Relaxed structures from a DFT study of an O vacancy near the interface of SiO2 on the polar faces of 4H-SiC

They can include metastable forms and reference structures, such as a clean host or a free molecule. Learned potentials proposed many of the starting structures, and made any amorphous part.

A periodic cell (C182H16O125Si240), relaxed in HSE06:
563
Lattice="10.6704 11.089 0 -11.524 11.089 0 -0.8096 0.6209 25.9901" pbc="T T T"
C 4.072 4.644 0.508
C 3.636 15.714 0.507
C -7.93 7.626 0.633
C 3.177 7.629 0.637
C 0.978 5.299 0.735
C -4.943 6.861 0.709
C -2.824 9.033 0.709
C 8.263 9.016 0.74
C -3.562 12.137 0.744
C 7.536 12.128 0.749
C -6.589 12.725 0.655
C 4.508 12.722 0.672
C 0.533 16.395 0.738
C 1.888 2.381 0.772
C -1.08 3.044 0.799
C -1.909 6.063 0.809
C 6.167 6.869 0.751
C 0.185 8.291 0.812
C -5.793 9.818 0.79
C 5.307 9.82 0.794
C -8.781 10.563 0.767
C 2.318 10.565 0.771
C -0.673 11.207 0.778
C 10.419 11.194 0.784
C 1.46 13.473 0.774
C -1.512 14.144 0.805
C -4.491 14.982 0.794
C 6.608 14.975 0.79
C -2.35 17.167 0.815
C -0.246 19.378 0.818
Si 2.761 5.856 1.178
Si -7.893 13.993 1.237
Si 3.201 13.985 1.248
Si 2.324 16.939 1.17
Si -6.222 8.086 1.338
Si -4.064 10.327 1.28
Si 7.034 10.321 1.291
Si -5.785 16.224 1.309
Si 5.31 16.215 1.3
Si 0.609 3.578 1.397
Si -2.357 4.315 1.398
Si -0.223 6.584 1.442
Si -3.242 7.319 1.35
Si 4.881 8.089 1.351
Si 1.899 8.82 1.35
Si -1.115 9.501 1.383
Si -7.064 11.046 1.367
Si 4.034 11.043 1.378
Si -10.068 11.75 1.39
Si 1.032 11.753 1.393
Si -4.929 13.267 1.363
Si 6.172 13.262 1.369
Si 0.178 14.67 1.397
Si -2.789 15.413 1.401
Si -3.674 18.41 1.405
Si 1.467 19.91 1.351
Si -1.548 20.584 1.394
Si 9.206 12.448 1.513
Si -1.893 12.456 1.51
Si -0.657 17.677 1.45
C 2.753 5.844 3.131
C 2.322 16.931 3.124
C -3.221 7.318 3.234
C -6.221 8.072 3.221
C 4.877 8.076 3.233
C 1.906 8.806 3.238
C -4.064 10.313 3.197
C 7.033 10.312 3.207
C -7.063 11.037 3.246
C -4.931 13.241 3.246
C -7.903 13.989 3.166
C 3.193 13.987 3.172
C -5.796 16.2 3.21
C 5.3 16.2 3.199
C 1.478 19.895 3.238
C 0.62 3.608 3.272
C -2.36 4.355 3.269
C -0.221 6.572 3.294
C -1.098 9.522 3.264
C 4.034 11.036 3.254
C -10.056 11.757 3.268
C 1.041 11.758 3.27
C -1.923 12.478 3.342
C 9.175 12.476 3.345
C 6.168 13.24 3.25
C 0.192 14.699 3.272
C -2.789 15.449 3.272
C -0.654 17.662 3.3
C -3.647 18.407 3.272
C -1.526 20.608 3.274
Si 2.343 4.127 3.825
Si 4.448 6.342 3.832
Si -4.506 8.571 3.836
Si 4.882 14.476 3.849
Si 1.914 15.215 3.826
Si 4.02 17.43 3.824
Si 0.211 1.895 3.928
Si -0.652 4.844 3.896
Si -3.66 5.594 3.855
Si 1.498 7.072 3.854
Si -1.516 7.804 3.889
Si 6.589 8.574 3.853
Si -7.491 9.308 3.868
Si 3.605 9.308 3.875
Si 0.618 10.026 3.884
Si 8.725 10.75 3.91
Si -2.372 10.75 3.903
Si -5.354 11.518 3.866
Si 5.743 11.518 3.872
Si -8.34 12.27 3.859
Si 2.757 12.268 3.864
Si -0.217 12.985 3.928
Si -3.227 13.723 3.896
Si 7.872 13.722 3.898
Si -6.216 14.477 3.85
Si -1.08 15.933 3.9
Si -4.088 16.681 3.872
Si 1.069 18.161 3.853
Si -1.942 18.895 3.908
Si 0.191 21.116 3.887
C 2.344 4.126 5.736
C -3.656 5.596 5.746
C 4.453 6.344 5.734
C 1.494 7.074 5.749
C -4.508 8.565 5.734
C 6.588 8.567 5.748
C -6.213 14.47 5.749
C 4.885 14.47 5.747
C 1.916 15.215 5.736
C 4.025 17.433 5.727
C 1.066 18.162 5.748
C 0.201 1.897 5.8
C -0.655 4.85 5.773
C -1.513 7.807 5.77
C -7.49 9.305 5.761
C 3.606 9.305 5.767
C 0.62 10.03 5.777
C -2.374 10.754 5.781
C 8.723 10.754 5.788
C -5.355 11.506 5.756
C 5.742 11.506 5.761
C -8.34 12.263 5.761
C 2.756 12.263 5.764
C -0.227 12.987 5.799
C -3.228 13.721 5.774
C 7.87 13.721 5.776
C -1.082 15.939 5.776
C -4.083 16.683 5.758
C -1.938 18.897 5.784
C 0.194 21.119 5.779
Si 0.641 3.629 6.382
Si -2.37 4.362 6.373
Si 2.762 5.844 6.384
Si -0.216 6.579 6.37
Si -3.233 7.328 6.361
Si -6.213 8.067 6.369
Si 4.883 8.067 6.377
Si 1.906 8.798 6.392
Si -1.087 9.531 6.399
Si -4.083 10.277 6.396
Si 7.014 10.279 6.403
Si -7.061 11.027 6.39
Si 4.036 11.027 6.395
Si -10.042 11.758 6.405
Si 1.055 11.757 6.405
Si -1.946 12.484 6.387
Si 9.152 12.484 6.389
Si -4.94 13.226 6.379
Si 6.158 13.227 6.38
Si -7.912 13.982 6.388
Si 3.186 13.982 6.389
Si 0.214 14.718 6.383
Si -2.797 15.449 6.378
Si -5.797 16.2 6.365
Si 5.302 16.201 6.36
Si 2.336 16.933 6.383
Si -0.642 17.667 6.375
Si -3.66 18.417 6.37
Si 1.481 19.887 6.39
Si -1.513 20.621 6.405
C -2.366 4.359 8.25
C -0.212 6.583 8.245
C -3.236 7.334 8.235
C -5.799 16.202 8.246
C 5.299 16.203 8.241
C -0.637 17.671 8.249
C -3.663 18.423 8.242
C 0.645 3.629 8.258
C 2.759 5.843 8.28
C -6.211 8.065 8.263
C 4.886 8.065 8.269
C -9.19 8.798 8.279
C 1.907 8.798 8.28
C -1.086 9.536 8.281
C -4.084 10.281 8.286
C 7.014 10.282 8.291
C -7.063 11.022 8.286
C 4.034 11.022 8.289
C -10.044 11.76 8.293
C 1.053 11.76 8.293
C -1.947 12.48 8.257
C 9.15 12.481 8.259
C -4.944 13.216 8.26
C 6.154 13.217 8.261
C -7.911 13.975 8.286
C 3.187 13.976 8.286
C 0.219 14.718 8.259
C -2.792 15.447 8.253
C 2.333 16.932 8.279
C -1.512 20.626 8.287
Si -1.056 3.107 8.848
Si -1.934 6.117 8.822
Si -1.483 14.194 8.849
Si -4.533 14.947 8.836
Si 6.565 14.948 8.834
Si -2.361 17.205 8.826
Si 1.053 5.347 8.91
Si -4.933 6.833 8.886
Si -7.908 7.567 8.915
Si 3.188 7.566 8.917
Si 0.198 8.301 8.9
Si -2.801 9.047 8.901
Si -5.789 9.785 8.92
Si 5.308 9.785 8.924
Si -8.765 10.524 8.915
Si 2.332 10.523 8.916
Si -11.761 11.268 8.909
Si -0.664 11.267 8.907
Si -3.65 12.007 8.915
Si 7.448 12.009 8.917
Si -6.642 12.741 8.939
Si 4.456 12.742 8.941
Si -9.614 13.491 8.925
Si 1.484 13.491 8.924
Si -7.491 15.698 8.918
Si 3.607 15.698 8.916
Si 0.627 16.436 8.911
Si -5.36 17.921 8.891
Si -0.228 19.391 8.902
Si -3.227 20.136 8.906
C -1.044 3.094 10.707
C -1.935 6.121 10.669
C -1.471 14.182 10.707
C -4.541 14.937 10.684
C 6.556 14.938 10.682
C -2.361 17.21 10.672
C 1.052 5.343 10.817
C -4.932 6.831 10.781
C -7.904 7.568 10.819
C 3.193 7.568 10.82
C 0.194 8.295 10.788
C -2.802 9.046 10.793
C -5.788 9.784 10.823
C 5.309 9.784 10.826
C -8.77 10.525 10.802
C 2.328 10.524 10.802
C -11.765 11.275 10.799
C -0.668 11.274 10.796
C -3.646 12.012 10.823
C 7.451 12.013 10.825
C -9.616 13.499 10.828
C 1.482 13.499 10.828
C -7.486 15.698 10.822
C 3.612 15.698 10.821
C 0.626 16.431 10.818
C -5.358 17.919 10.785
C -0.232 19.384 10.79
C -3.228 20.135 10.797
C -6.644 12.74 10.867
C 4.453 12.74 10.867
Si -2.365 4.355 11.088
Si -2.792 15.443 11.089
Si -5.326 5.094 11.385
Si -0.258 6.561 11.393
Si -3.216 7.299 11.383
Si -9.2 8.8 11.416
Si 1.896 8.799 11.416
Si -1.085 9.543 11.391
Si -4.078 10.28 11.437
Si 7.02 10.281 11.439
Si -10.052 11.765 11.406
Si 1.045 11.765 11.404
Si -4.919 13.253 11.449
Si 6.178 13.255 11.448
Si -5.753 16.182 11.387
Si -0.684 17.65 11.395
Si -3.642 18.388 11.386
Si -1.51 20.632 11.394
Si -1.51 1.427 11.453
Si 0.603 3.622 11.455
Si 2.764 5.843 11.452
Si -6.196 8.061 11.461
Si 4.9 8.061 11.463
Si -7.076 10.999 11.478
Si 4.021 10.999 11.48
Si -1.938 12.514 11.451
Si -7.924 13.991 11.499
Si 3.174 13.991 11.498
Si 0.177 14.711 11.454
Si 2.338 16.933 11.451
C -2.359 4.338 12.811
C -2.786 15.426 12.812
C -5.28 5.082 13.263
C -0.286 6.53 13.292
C -3.197 7.268 13.277
C -9.22 8.796 13.289
C 1.877 8.796 13.288
C -1.083 9.557 13.258
C -4.078 10.279 13.324
C 7.019 10.28 13.325
C -10.049 11.767 13.262
C 1.048 11.767 13.259
C -5.707 16.17 13.265
C -0.713 17.62 13.294
C -3.624 18.357 13.28
C -1.508 20.646 13.261
C -1.516 1.452 13.427
C 0.562 3.625 13.406
C 2.783 5.858 13.355
C -6.179 8.055 13.401
C 4.918 8.055 13.403
C -7.079 10.98 13.4
C 4.019 10.98 13.402
C -1.943 12.54 13.425
C -4.904 13.267 13.379
C 6.193 13.268 13.378
C 0.136 14.715 13.405
C 2.357 16.948 13.354
C -7.943 14.011 13.459
C 3.154 14.011 13.459
Si -0.905 4.792 13.839
Si -3.46 5.436 13.786
Si -1.502 7.813 13.839
Si -1.332 15.881 13.84
Si -3.887 16.524 13.787
Si -1.929 18.902 13.842
Si -2.742 2.881 13.869
Si -6.543 6.298 13.916
Si 4.554 6.297 13.917
Si 1.419 7.071 13.889
Si -10.48 10.046 13.879
Si 0.616 10.045 13.876
Si -2.369 10.773 13.925
Si 8.728 10.774 13.926
Si -3.169 13.969 13.869
Si 0.993 18.16 13.89
Si 0.223 1.873 13.99
Si 2.244 4.196 14.038
Si -4.434 8.525 13.955
Si 6.663 8.526 13.956
Si -7.543 9.215 14.03
Si 3.553 9.214 14.029
Si -5.356 11.518 13.962
Si 5.743 11.52 13.962
Si -8.364 12.236 13.958
Si 2.732 12.236 13.958
Si -0.205 12.962 13.985
Si -6.177 14.504 13.957
Si 4.921 14.505 13.956
Si 1.817 15.286 14.037
C -2.379 4.406 15.127
C -2.805 15.494 15.128
H 1.259 7.142 15.336
H 0.833 18.232 15.337
O -6.305 6.163 15.544
O 4.791 6.161 15.546
O -1.558 7.941 15.469
O -10.429 10.213 15.523
O 0.664 10.213 15.519
O -1.986 19.031 15.472
O 0.423 1.656 15.65
O -4.105 8.558 15.585
O 6.991 8.561 15.586
O -7.775 8.94 15.647
O 3.32 8.937 15.646
O -2.363 10.508 15.555
O 8.735 10.51 15.556
O -5.462 11.533 15.578
O 5.645 11.538 15.578
O -8.575 12.117 15.588
O 2.518 12.115 15.586
O -0.007 12.746 15.645
O -6.014 14.718 15.587
O 5.085 14.722 15.585
O 1.986 4.485 15.653
O 1.56 15.576 15.652
Si -2.61 8.998 16.121
Si -3.038 20.089 16.12
H -2.396 4.446 16.212
Si -9.999 11.632 16.213
Si 1.092 11.632 16.208
H -2.822 15.535 16.213
Si -6.345 16.003 16.513
Si 4.755 16.005 16.513
H -0.709 1.758 17.095
Si 2.393 5.134 17.089
O 2.434 6.749 17.083
Si -8.028 8.248 17.107
Si 3.065 8.245 17.105
Si -5.309 11.837 17.142
Si 5.784 11.848 17.142
H -1.136 12.862 17.078
Si 1.967 16.227 17.087
O 2.011 17.841 17.081
O -4.082 12.866 17.325
O 7.019 12.863 17.34
O -7.652 15.66 17.397
O 3.446 15.662 17.395
O -4.833 5.279 17.649
O -2.347 8.936 17.688
O -6.644 12.546 17.741
O 4.449 12.577 17.715
O -5.263 16.366 17.651
O -2.78 20.031 17.688
O -6.573 8.192 17.792
O 4.52 8.189 17.792
O -9.879 11.491 17.813
O 1.202 11.491 17.808
O -5.034 10.406 17.859
O 6.04 10.416 17.864
O -1.513 12.646 17.94
O -1.085 1.541 17.956
O -9.028 9.095 18.058
O 2.064 9.096 18.051
O 1.502 4.589 18.323
O 1.073 15.687 18.321
Si -2.925 13.247 18.384
Si 8.178 13.241 18.399
O -2.383 3.774 18.524
O -2.825 14.868 18.518
Si -5.526 9.07 18.635
Si 5.558 9.075 18.637
O -2.155 6.474 18.715
O -2.592 17.572 18.721
Si -2.714 7.981 18.933
Si -9.628 10.319 18.932
Si 1.457 10.318 18.922
Si -3.148 19.081 18.936
O -4.324 8.07 19.036
O -4.758 19.172 19.043
Si -6.983 13.303 19.136
Si 4.109 13.319 19.117
Si -5.228 5.045 19.244
Si -5.664 16.125 19.243
O -8.544 13.69 19.265
O 2.547 13.698 19.26
O -6.055 14.572 19.409
O 5.034 14.586 19.411
Si -2.407 5.07 19.496
Si -2.848 16.163 19.492
Si 1.882 3.711 19.645
O 0.054 10.011 19.649
Si 1.444 14.803 19.641
H -6.272 5.95 19.714
H -6.714 17.023 19.713
O -0.367 21.115 19.654
O -3.35 12.538 19.776
O 7.75 12.545 19.796
O -6.238 9.558 19.985
O 4.84 9.555 19.988
O -3.886 5.226 20.132
O 2.49 10.671 20.136
O -4.325 16.319 20.133
O 0.527 3.015 20.19
O -8.592 10.654 20.153
O 4.526 12.253 20.244
O 0.086 14.103 20.174
O -2.057 8.586 20.264
O -6.576 12.252 20.283
O -2.489 19.694 20.263
Si 4.035 10.778 20.642
O -1.319 4.853 20.663
Si -7.045 10.764 20.665
O -1.76 15.937 20.658
Si -1.01 9.677 20.818
Si -1.436 20.781 20.817
O 2.449 4.652 20.866
O 1.997 15.737 20.873
Si -0.507 3.603 21.302
O -1.855 10.965 21.314
O 9.248 10.975 21.331
Si -2.855 12.241 21.277
Si 8.248 12.253 21.298
Si -0.953 14.68 21.288
O -1.548 2.461 21.744
O -1.988 13.537 21.732
O 1.077 6.691 21.762
O 0.62 17.763 21.786
O -0.231 9.001 22.068
O -0.659 20.093 22.061
Si 1.687 5.244 22.174
O -6.584 10.677 22.216
O 4.472 10.715 22.195
O -4.182 12.02 22.2
O 6.916 12.021 22.22
Si 1.222 16.31 22.183
O 0.439 4.219 22.489
O -0.022 15.286 22.487
Si 0.223 7.628 22.766
Si -0.235 18.719 22.771
Si -5.481 11.528 23.061
Si 5.619 11.479 23.057
O -1.094 6.784 23.23
O -1.576 17.904 23.228
O 2.596 5.502 23.49
O 2.112 16.53 23.517
O -6.315 12.657 23.831
O 4.832 12.562 23.939
O 1.192 7.916 24.037
O 0.723 19.006 24.049
O -2.236 4.442 24.124
O -2.725 15.575 24.145
O 6.148 10.446 24.168
O 3.763 14.767 24.244
O -1.364 1.987 24.333
O -6.025 6 24.317
O -7.164 8.195 24.283
O 3.989 8.233 24.314
O -4.422 8.254 24.304
O -8.724 10.127 24.346
O 2.379 10.127 24.349
O -4.935 10.659 24.296
O -1.774 13.14 24.341
O -7.346 14.818 24.264
O -6.39 17.151 24.349
O -2.388 10.394 24.358
O -11.114 11.23 24.361
O 0.001 11.276 24.351
O -8.904 12.691 24.385
O 2.215 12.683 24.388
O -2.85 21.405 24.405
Si -1.488 5.864 24.491
Si -1.982 17.001 24.497
Si 3.273 16.235 24.612
Si -7.783 16.306 24.612
Si -5.784 7.52 24.833
Si -8.659 8.573 24.775
Si 2.475 8.575 24.777
Si -3.784 9.684 24.846
Si -7.443 13.311 24.759
Si 3.677 13.275 24.784
Si 5.422 7.61 24.859
Si 7.27 9.524 24.863
Si -9.608 11.334 24.915
Si 1.502 11.335 24.92
Si -1.466 11.646 24.906
Si 9.601 11.582 24.913
Si -2.293 3.101 25.067
Si -2.737 14.224 25.075
O -0.082 5.662 25.314
O -0.581 16.803 25.322
O -2.536 6.746 25.366
O -4.083 13.24 25.36
O 7.021 13.219 25.364
O -3.057 17.898 25.353
H 0.993 3.012 25.668
H -0.643 8.867 25.707
H -6.632 10.451 25.688
H 4.468 10.451 25.692
H 0.57 14.101 25.67
H -5.273 15.593 25.691
H 5.829 15.578 25.686
H -1.08 19.956 25.714
